Relaxed structures: Fm-3m LiI(100) on P4/nmm BaZrN2(001)

1 cell of LiI(100) on 1 of BaZrN2(001), with [01-1] along [100]; the film is strained by −1.4% and −1.4% in the plane and +1.2% along its normal. The learned potential PET-MAD placed the film on the substrate, for up to three pairs of terminations. DFT then relaxed up to 6 Å on each side of the interface, with the rest of the substrate held and the rest of the film rigid, and the same atoms of each slab alone.

The interface (6 Ba, 7 I, 7 Li, 12 N and 6 Zr atoms), relaxed in r2SCAN+rVV10:
38
Lattice="4.1627 0 0 0 4.1627 0 0 0 60.48" pbc="T T F"
Ba 0.007 2.078 7.875
N 2.077 4.157 8.223
Zr 2.082 4.161 10.199
N 2.081 2.079 10.936
N 0.002 4.159 10.933
Zr 0 2.081 11.657
N 0 2.081 13.646
Ba 2.081 0 13.829
Ba 0 2.081 16.374
N 2.081 0 16.557
Zr 2.081 0 18.548
N 0 0 19.282
N 2.081 2.081 19.282
Zr 0 2.081 20.016
N 0 2.081 22.008
Ba 2.081 0 22.191
Ba 0 2.081 24.735
N 2.081 0 24.918
Zr 2.082 0 26.909
N 0 0 27.653
N 2.082 2.081 27.653
Zr 0 2.081 28.395
N 0 2.08 30.381
Ba 2.082 0 30.482
Li 0.002 2.083 32.556
I 2.075 4.142 33.72
I 4.161 2.061 37.031
Li 2.08 4.141 37.233
Li 4.161 2.062 40.112
I 2.079 4.143 40.112
I 4.161 2.062 43.133
Li 2.079 4.143 43.133
Li 4.161 2.062 46.153
I 2.079 4.143 46.153
I 0.004 2.06 49.094
Li 2.093 4.149 49.236
Li 0.001 2.061 51.897
I 2.082 4.138 52.183

The strained slab of Fm-3m LiI(100) alone (7 I and 7 Li atoms), relaxed in r2SCAN+rVV10:
14
Lattice="4.1627 0 0 0 4.1627 0 0 0 32" pbc="T T F"
I 2.084 4.14 6.949
Li 0.003 2.048 7.232
Li 2.079 4.138 9.883
I 4.152 2.053 10.043
Li 4.157 2.058 12.981
I 2.075 4.14 12.981
I 4.157 2.058 16.001
Li 2.075 4.14 16.001
Li 4.157 2.058 19.021
I 2.075 4.14 19.021
I 0 2.057 21.962
Li 2.089 4.146 22.104
Li 4.16 2.058 24.765
I 2.078 4.135 25.051
